Relaxed structures from a DFT study of these cases:
- Al in place of one Mo atom 1.1 Å below the Si-terminated tetragonal MoSi2(112) surface
- Al in place of one Mo atom 3.1 Å below the Si-terminated tetragonal MoSi2(112) surface
- Al in place of one Mo atom 5.0 Å below the Si-terminated tetragonal MoSi2(112) surface

They can include metastable forms, forms that only their symmetry keeps from distorting, and reference structures, such as a clean host or a free molecule. Many lattices were held, and may come from another functional. Learned potentials proposed many of the starting structures, and made any amorphous part.

A slab (1 Al, 19 Mo and 48 Si atoms), relaxed in rev-vdW-DF2 with the first 20 atoms held:
68
Lattice="9.0932 0 0 -4.5466 9.0856 0 0 0 24" pbc="T T F"
Si 2.273 3.452 5.5
Si 6.82 3.452 5.5
Si -2.273 7.995 5.5
Si 2.273 7.995 5.5
Si 0 2.289 6.172
Si 4.546 2.289 6.172
Si 0 6.832 6.172
Si 4.546 6.832 6.172
Mo 2.273 1.168 6.82
Mo 6.82 1.168 6.82
Mo -2.273 5.711 6.82
Mo 2.273 5.711 6.82
Si 0 0.047 7.468
Si 4.546 0.047 7.468
Si 0 4.59 7.468
Si 4.546 4.59 7.468
Si 2.273 3.426 8.141
Si 6.82 3.426 8.141
Si -2.273 7.969 8.141
Si 2.273 7.969 8.141
Mo 0.003 2.295 8.801
Mo 4.545 2.294 8.803
Mo 0 6.837 8.798
Mo 4.546 6.836 8.799
Si 2.273 1.16 9.4
Si 6.819 1.161 9.397
Si -2.273 5.707 9.397
Si 2.273 5.707 9.399
Si -0.002 0.005 10.093
Si 4.548 0.005 10.096
Si 0.001 4.552 10.096
Si 4.548 4.551 10.1
Mo 2.271 7.967 10.747
Mo 2.276 3.427 10.77
Mo 6.819 3.42 10.755
Mo -2.275 7.96 10.764
Si -0.004 2.294 11.424
Si 4.549 2.297 11.433
Si -0.004 6.836 11.427
Si 4.549 6.838 11.426
Si -2.269 5.667 12.033
Si 2.274 1.138 12.071
Si 6.815 1.138 12.076
Si 2.273 5.691 12.069
Mo 0.009 0.006 12.714
Mo 4.531 0.002 12.719
Mo 0.013 4.555 12.71
Mo 4.543 4.566 12.726
Si 2.269 3.408 13.313
Si 6.819 3.393 13.321
Si 2.276 7.956 13.315
Si -2.283 7.993 13.356
Si -0.005 2.297 14.16
Si 4.558 2.313 14.189
Si 0.065 6.805 14.182
Si 4.464 6.819 14.174
Mo 2.267 1.118 14.633
Mo 6.817 1.099 14.629
Mo 2.276 5.647 14.624
Al -2.275 5.659 14.693
Si -0.041 9.072 15.33
Si 4.54 9.078 15.319
Si 0.046 4.593 15.388
Si 4.524 4.592 15.418
Si 2.354 3.318 15.782
Si 2.163 7.877 15.818
Si 6.893 3.299 15.858
Si -2.374 8.014 16.064

A slab (1 Al, 19 Mo and 48 Si atoms), relaxed in rev-vdW-DF2 with the first 20 atoms held:
68
Lattice="9.0932 0 0 -4.5466 9.0856 0 0 0 24" pbc="T T F"
Si 2.273 3.452 5.5
Si 6.82 3.452 5.5
Si -2.273 7.995 5.5
Si 2.273 7.995 5.5
Si 0 2.289 6.172
Si 4.546 2.289 6.172
Si 0 6.832 6.172
Si 4.546 6.832 6.172
Mo 2.273 1.168 6.82
Mo 6.82 1.168 6.82
Mo -2.273 5.711 6.82
Mo 2.273 5.711 6.82
Si 0 0.047 7.468
Si 4.546 0.047 7.468
Si 0 4.59 7.468
Si 4.546 4.59 7.468
Si 2.273 3.426 8.141
Si 6.82 3.426 8.141
Si -2.273 7.969 8.141
Si 2.273 7.969 8.141
Mo 0 2.289 8.815
Mo 4.547 2.29 8.81
Mo 0 6.847 8.844
Mo 4.547 6.826 8.8
Si 2.28 1.162 9.407
Si 6.814 1.162 9.406
Si -2.274 5.7 9.408
Si 2.274 5.699 9.407
Si 4.547 9.066 10.016
Si 4.547 0.015 10.111
Si 0 4.549 10.111
Si 4.546 4.529 10.093
Mo 2.27 3.414 10.768
Mo 6.822 3.413 10.768
Mo -2.303 7.975 10.786
Mo 2.304 7.976 10.786
Si 0.001 2.341 11.426
Si 4.546 2.322 11.449
Si 4.548 6.773 11.365
Si 0 6.835 11.462
Si 2.331 1.155 12.091
Si 6.761 1.155 12.087
Si -2.276 5.675 12.097
Si 2.276 5.675 12.096
Al -0.004 0.01 12.659
Mo 4.547 0.01 12.72
Mo 0 4.545 12.721
Mo 4.548 4.561 12.712
Si 2.255 3.402 13.371
Si 6.838 3.403 13.366
Si -2.16 7.928 13.362
Si 2.159 7.926 13.364
Si 4.544 2.288 14.2
Si -0.001 6.843 14.271
Si 4.542 6.79 14.307
Si 0.002 2.401 14.415
Mo 2.278 1.115 14.631
Mo 6.82 1.114 14.63
Mo -2.272 5.669 14.643
Mo 2.269 5.668 14.637
Si 9.073 0.002 15.262
Si 4.537 4.525 15.309
Si 4.538 0.029 15.352
Si 0 4.594 15.353
Si 2.288 3.347 15.928
Si 6.745 3.347 15.911
Si -2.414 7.912 15.877
Si 2.281 7.912 15.894

A slab (1 Al, 19 Mo and 48 Si atoms), relaxed in rev-vdW-DF2 with the first 20 atoms held:
68
Lattice="9.0932 0 0 -4.5466 9.0856 0 0 0 24" pbc="T T F"
Si 2.273 3.452 5.5
Si 6.82 3.452 5.5
Si -2.273 7.995 5.5
Si 2.273 7.995 5.5
Si 0 2.289 6.172
Si 4.546 2.289 6.172
Si 0 6.832 6.172
Si 4.546 6.832 6.172
Mo 2.273 1.168 6.82
Mo 6.82 1.168 6.82
Mo -2.273 5.711 6.82
Mo 2.273 5.711 6.82
Si 0 0.047 7.468
Si 4.546 0.047 7.468
Si 0 4.59 7.468
Si 4.546 4.59 7.468
Si 2.273 3.426 8.141
Si 6.82 3.426 8.141
Si -2.273 7.969 8.141
Si 2.273 7.969 8.141
Mo 0 2.289 8.818
Mo 4.547 2.295 8.805
Mo 0 6.84 8.825
Mo 4.547 6.833 8.797
Si 2.274 1.156 9.4
Si 6.818 1.156 9.399
Si -2.28 5.7 9.404
Si 2.281 5.7 9.404
Si 4.547 0.02 10.091
Si 0 4.54 10.111
Si 4.547 4.555 10.103
Si 4.547 9.08 10.107
Mo 2.27 3.413 10.768
Mo 6.824 3.412 10.767
Mo -2.288 7.963 10.77
Mo 2.287 7.963 10.769
Si 0 2.314 11.435
Si 4.547 2.303 11.422
Si 0 6.821 11.398
Si 4.546 6.874 11.415
Si 2.304 1.143 12.066
Si 6.793 1.142 12.065
Si -2.283 5.671 12.085
Si 2.283 5.673 12.086
Mo 0 4.561 12.737
Mo 4.548 4.575 12.701
Mo 0 9.076 12.671
Al 0.001 0.183 13.172
Si -2.137 7.952 13.325
Si 2.137 7.952 13.325
Si 2.22 3.389 13.354
Si 6.873 3.389 13.357
Si 0.001 6.827 14.005
Si 4.547 6.662 14.118
Si 4.549 2.307 14.18
Mo 2.334 1.125 14.608
Mo 6.763 1.126 14.606
Si 0.001 2.291 14.637
Mo -2.248 5.664 14.681
Mo 2.25 5.663 14.683
Si 4.549 0.033 15.333
Si 4.551 4.535 15.324
Si 0 4.559 15.307
Si -3.129 8.024 15.593
Si 3.133 8.023 15.592
Si 2.393 3.304 15.859
Si 6.718 3.305 15.87
Si 0.008 6.815 16.388

A slab (1 Al, 19 Mo and 48 Si atoms), relaxed in rev-vdW-DF2 with the first 20 atoms held:
68
Lattice="9.0932 0 0 -4.5466 9.0856 0 0 0 24" pbc="T T F"
Si 2.273 3.452 5.5
Si 6.82 3.452 5.5
Si -2.273 7.995 5.5
Si 2.273 7.995 5.5
Si 0 2.289 6.172
Si 4.546 2.289 6.172
Si 0 6.832 6.172
Si 4.546 6.832 6.172
Mo 2.273 1.168 6.82
Mo 6.82 1.168 6.82
Mo -2.273 5.711 6.82
Mo 2.273 5.711 6.82
Si 0 0.047 7.468
Si 4.546 0.047 7.468
Si 0 4.59 7.468
Si 4.546 4.59 7.468
Si 2.273 3.426 8.141
Si 6.82 3.426 8.141
Si -2.273 7.969 8.141
Si 2.273 7.969 8.141
Mo -0.003 2.283 8.82
Mo 4.55 2.282 8.82
Mo 0.014 6.84 8.831
Mo 4.532 6.84 8.832
Si 2.273 1.175 9.398
Si 6.82 1.199 9.385
Si -2.273 5.699 9.421
Si 2.274 5.659 9.356
Si 0.07 0.015 10.101
Si 4.475 0.015 10.1
Si 4.544 4.55 10.108
Si 0.002 4.551 10.109
Mo 2.273 3.433 10.754
Mo 6.818 3.408 10.768
Mo -2.274 7.958 10.757
Al 2.273 7.973 10.804
Si -0.002 2.294 11.458
Si 4.548 2.295 11.459
Si -0.065 6.827 11.468
Si 4.614 6.827 11.468
Si 2.273 1.13 12.079
Si 2.273 5.648 12.139
Si -2.273 5.658 12.11
Si 6.818 1.19 12.169
Mo 0.003 4.553 12.716
Mo 4.543 4.555 12.717
Mo 0.026 9.078 12.692
Mo 4.519 9.076 12.692
Si 2.27 3.391 13.344
Si -2.273 7.92 13.345
Si 6.818 3.411 13.372
Si 2.269 7.951 13.472
Si -0.006 2.294 14.259
Si 4.543 2.297 14.258
Si -0.006 6.822 14.274
Si 4.541 6.821 14.271
Mo 2.271 1.087 14.613
Mo 6.816 1.119 14.67
Mo -2.276 5.642 14.663
Mo 2.269 5.641 14.66
Si -0.006 4.529 15.334
Si 4.527 4.528 15.333
Si -0.008 9.072 15.317
Si 4.508 9.071 15.321
Si 2.231 3.313 15.866
Si 6.774 3.335 15.901
Si -2.37 7.88 15.869
Si 2.179 7.869 15.98
